Relaxed crystal structures

Y4Bi3Te (R-3m), relaxed in r2SCAN+rVV10:
{"group": "R-3m", "cell": {"a": 4.432, "c": 43.308}, "sites": [["Te", "3a", 0, 0, 0], ["Bi", "3b", 0, 0, 0.5], ["Bi", "6c", 0, 0, 0.2505], ["Y", "6c", 0, 0, 0.1251], ["Y", "6c", 0, 0, 0.3757]]}

Y4Bi3Te (I4/mmm), relaxed in PBEsol:
{"group": "I4/mmm", "cell": {"a": 6.203, "c": 12.392}, "sites": [["Y", "4c", 0, 0.5, 0], ["Y", "4e", 0, 0, 0.2492], ["Bi", "2a", 0, 0, 0], ["Bi", "4d", 0, 0.5, 0.25], ["Te", "2b", 0, 0, 0.5]]}

Sc5Bi2 (Cmcm), relaxed in r2SCAN+rVV10:
{"group": "Cmcm", "cell": {"a": 4.297, "b": 36.956, "c": 4.293}, "sites": [["Sc", "4c", 0, 0.0331, 0.25], ["Sc", "4c", 0, 0.25, 0.25], ["Sc", "4c", 0, 0.4661, 0.25], ["Sc", "4c", 0, 0.6084, 0.25], ["Sc", "4c", 0, 0.8232, 0.25], ["Bi", "4c", 0, 0.689, 0.25], ["Bi", "4c", 0, 0.9045, 0.25]]}

Sc5Bi2 (Pnma), relaxed in PBEsol:
{"group": "Pnma", "cell": {"a": 16.345, "b": 4.15, "c": 10.189}, "sites": [["Sc", "4c", 0.0814, 0.25, 0.0309], ["Sc", "4c", 0.0649, 0.25, 0.4833], ["Sc", "4c", 0.3084, 0.25, 0.0237], ["Sc", "4c", 0.9287, 0.25, 0.2561], ["Sc", "4c", 0.2518, 0.25, 0.7245], ["Bi", "4c", 0.0625, 0.75, 0.2592], ["Bi", "4c", 0.2027, 0.75, 0.9308]]}
